Relaxed structures: GaAs0.625Sb0.375/GaAs0.75Sb0.25 on InP(001)

Each layer is strained to the substrate's lattice, and an alloy is one quasirandom cell.

A superlattice of the two layers (As35Ga48Sb13), relaxed in r2SCAN:
96
Lattice="8.3226 0 0 0 8.3226 0 0 0 34.269" pbc="T T T"
Ga 0.019 0.031 0.721
Ga 8.318 4.126 0.718
Ga 4.141 0.087 0.828
Ga 4.167 4.069 0.818
As 6.274 0.031 2.116
As 2.047 0.032 2.151
As 2.05 4.127 2.152
As 6.274 4.126 2.158
Ga 2.001 6.255 3.475
Ga 6.322 6.263 3.466
Ga 2.05 2.063 3.568
Ga 6.274 2.054 3.559
As 4.164 2.037 4.919
As 8.32 6.277 4.915
As 8.321 2.053 4.959
Sb 4.163 6.262 4.966
Ga 8.321 4.171 6.235
Ga 4.163 4.029 6.336
Ga 0 0.004 6.391
Ga 4.162 0.109 6.482
As 2.051 0.043 7.838
As 6.272 0.044 7.838
Sb 2.048 4.134 7.844
Sb 6.275 4.134 7.845
Ga 2.081 6.352 9.258
Ga 6.242 6.351 9.255
Ga 1.97 1.986 9.371
Ga 6.353 1.988 9.368
Sb 4.164 2.043 10.843
As 8.32 2.035 10.849
Sb 4.164 6.28 10.839
Sb 8.32 6.271 10.833
Ga 0.001 4.052 12.289
Ga 8.315 0.093 12.351
Ga 4.161 4.158 12.386
Ga 4.169 0 12.454
As 2.048 0.026 13.743
As 2.05 4.131 13.73
As 6.274 4.129 13.728
As 6.275 0.025 13.779
Ga 6.358 6.228 15.087
Ga 1.969 6.252 15.064
Ga 2.084 2.065 15.152
Ga 6.24 2.087 15.176
As 0.013 2.073 16.516
Sb 4.152 6.245 16.524
As 4.15 2.067 16.561
As 0.014 6.25 16.558
Ga 0 0.036 17.945
Ga 0.074 4.13 17.881
Ga 4.168 0.078 18.042
Ga 4.07 4.072 17.984
As 2.05 0.032 19.357
As 6.28 0.042 19.41
As 2.038 4.125 19.365
Sb 6.269 4.138 19.415
Ga 2.002 6.247 20.681
Ga 2.049 2.07 20.791
Ga 6.351 6.345 20.831
Ga 6.268 1.998 20.933
As 4.107 2.059 22.223
As 0.07 6.261 22.222
Sb 4.122 6.258 22.217
As 0.053 2.062 22.264
Ga 0.098 4.164 23.618
Ga 0.114 8.32 23.641
Ga 4.044 0.09 23.699
Ga 4.061 4.066 23.671
As 2.067 0.013 25.134
Sb 6.251 0.013 25.13
As 2.07 4.147 25.125
Sb 6.251 4.146 25.127
Ga 2.067 2.066 26.526
Ga 2.082 6.255 26.51
Ga 6.257 2.08 26.709
Ga 6.237 6.241 26.684
As 0.055 2.068 27.979
As 4.11 2.069 27.983
As 0.049 6.255 27.977
As 4.109 6.255 27.978
Ga 0.112 4.148 29.309
Ga 4.045 4.166 29.328
Ga 0.033 0.017 29.38
Ga 4.128 8.319 29.398
As 2.067 0.008 30.801
As 6.256 0.016 30.752
As 2.064 4.151 30.795
Sb 6.252 4.158 30.751
Ga 1.991 6.242 32.149
Ga 6.231 1.998 32.246
Ga 2.083 2.077 32.204
Ga 6.345 6.341 32.192
As 0.006 2.067 33.586
As 4.15 2.064 33.632
As 0.015 6.255 33.632
Sb 4.157 6.252 33.63
